Relaxed structures: Pm-3m BaMoO3(110) on Pm-3m ZrRu(110)

2 cells of BaMoO3(110) on 3 of ZrRu(110), with [1-10] along [1-11]; the film is strained by −1.1% and −1.1% in the plane and +1.0% along its normal. The learned potential PET-MAD placed the film on the substrate, for up to three pairs of terminations. DFT then relaxed up to 6 Å on each side of the interface, with the rest of the substrate held and the rest of the film rigid, and the same atoms of each slab alone.

The interface (10 Ba, 10 Mo, 30 O, 15 Ru and 15 Zr atoms), relaxed in r2SCAN+rVV10:
80
Lattice="3.2541 4.602 0 -6.5082 4.602 0 0 0 38.4" pbc="T T F"
Zr -6.502 4.602 6.776
Zr -3.248 4.602 6.776
Zr 0.007 4.602 6.776
Ru -1.62 2.298 7.024
Ru -4.874 6.9 7.024
Ru -1.62 6.9 7.024
Zr -3.248 2.301 9.092
Zr 0.006 2.301 9.092
Ru -4.882 4.6 9.111
Ru -1.628 4.6 9.111
Ru 1.627 4.6 9.111
Zr -3.248 6.904 9.092
Zr 0 0 11.43
Ru -1.627 2.301 11.43
Ru 1.627 2.301 11.43
Zr -3.254 4.602 11.43
Zr 0 4.602 11.43
Ru -1.627 6.903 11.43
Zr 0.03 2.282 13.734
Ru -4.865 4.609 13.72
Ru -1.626 4.576 13.705
Ru 1.623 4.623 13.702
Zr -0.022 6.889 13.715
Zr -3.248 6.931 13.77
Ru -1.676 2.191 15.829
Ru 1.671 2.463 15.839
Ru -1.712 6.931 15.902
Zr -3.294 4.522 16.076
Zr -0.037 4.618 16.074
Zr -0.044 0.107 16.308
O -1.528 3.592 17.31
O -4.585 5.494 17.379
Mo -2.087 1.877 18.5
O -0.441 0.675 18.57
O -3.626 3.029 18.817
Mo -5.252 4.118 18.801
Ba 1.151 2.986 18.941
Ba -2.005 5.401 19.042
O 0.463 5.347 20.182
O -2.84 7.677 20.232
O -4.475 5.39 20.329
O -1.168 3.07 20.362
Ba -0.369 0.834 21.642
Ba -3.565 3.118 21.668
O 1.284 3.133 21.747
Mo -0.33 4.283 21.704
O -1.961 5.436 21.742
Mo -3.604 6.592 21.726
O 0.484 5.442 23.133
O -1.143 3.145 23.164
O -4.41 5.424 23.167
O -2.776 7.74 23.159
O -0.351 0.81 24.582
Mo -1.978 1.961 24.582
O -3.605 3.111 24.582
Ba 1.276 3.111 24.582
Mo -5.232 4.262 24.582
Ba -1.978 5.412 24.582
O -1.164 3.111 26.02
O -4.418 5.412 26.02
O 0.463 5.412 26.02
O -2.791 7.713 26.02
Ba -0.365 0.791 27.45
Ba -3.619 3.092 27.45
O 1.279 3.114 27.482
Mo -0.347 4.267 27.466
O -1.975 5.415 27.482
Mo -3.601 6.568 27.466
O -1.198 3.056 28.811
O -4.452 5.357 28.811
O 0.442 5.384 28.945
O -2.812 7.685 28.945
O -0.342 0.822 30.312
O -3.596 3.123 30.312
Mo -1.875 2.104 30.351
Ba 1.319 3.17 30.422
Mo -5.129 4.405 30.351
Ba -1.935 5.471 30.422
O -1.184 3.088 31.66
O -4.438 5.389 31.66

The strained slab of Pm-3m BaMoO3(110) alone (10 Ba, 10 Mo and 30 O atoms), relaxed in r2SCAN+rVV10:
50
Lattice="3.2541 4.602 0 -6.5082 4.602 0 0 0 28" pbc="T T F"
O -1.172 3.095 6.96
O -4.426 5.396 6.96
Ba 1.301 3.142 8.107
Ba -1.953 5.443 8.107
O -0.346 0.812 8.249
Mo -1.901 2.065 8.238
O -3.6 3.114 8.249
Mo -5.155 4.366 8.238
O 0.44 5.376 9.623
O -2.814 7.677 9.623
O -1.218 3.031 9.82
O -4.472 5.332 9.82
Ba -0.352 0.804 11.123
Ba -3.606 3.105 11.123
O 1.282 3.114 11.091
Mo -0.336 4.278 11.093
O -1.972 5.415 11.091
Mo -3.59 6.579 11.093
O 0.464 5.41 12.54
O -2.79 7.711 12.54
O -1.164 3.108 12.594
O -4.418 5.409 12.594
O -0.368 0.782 13.996
Mo -1.995 1.933 13.996
O -3.622 3.084 13.996
Ba 1.259 3.083 13.996
Mo -5.249 4.234 13.996
Ba -1.995 5.385 13.996
O -1.181 3.083 15.435
O -4.435 5.385 15.435
O 0.446 5.385 15.435
O -2.808 7.685 15.435
Ba -0.382 0.763 16.864
Ba -3.636 3.064 16.864
O 1.262 3.086 16.896
Mo -0.364 4.239 16.881
O -1.992 5.387 16.896
Mo -3.618 6.54 16.881
O -1.215 3.028 18.226
O -4.469 5.329 18.226
O 0.425 5.356 18.359
O -2.829 7.657 18.359
O -0.359 0.794 19.726
O -3.613 3.095 19.726
Mo -1.892 2.076 19.766
Ba 1.302 3.142 19.837
Mo -5.146 4.377 19.766
Ba -1.952 5.444 19.837
O -1.201 3.06 21.075
O -4.455 5.361 21.075
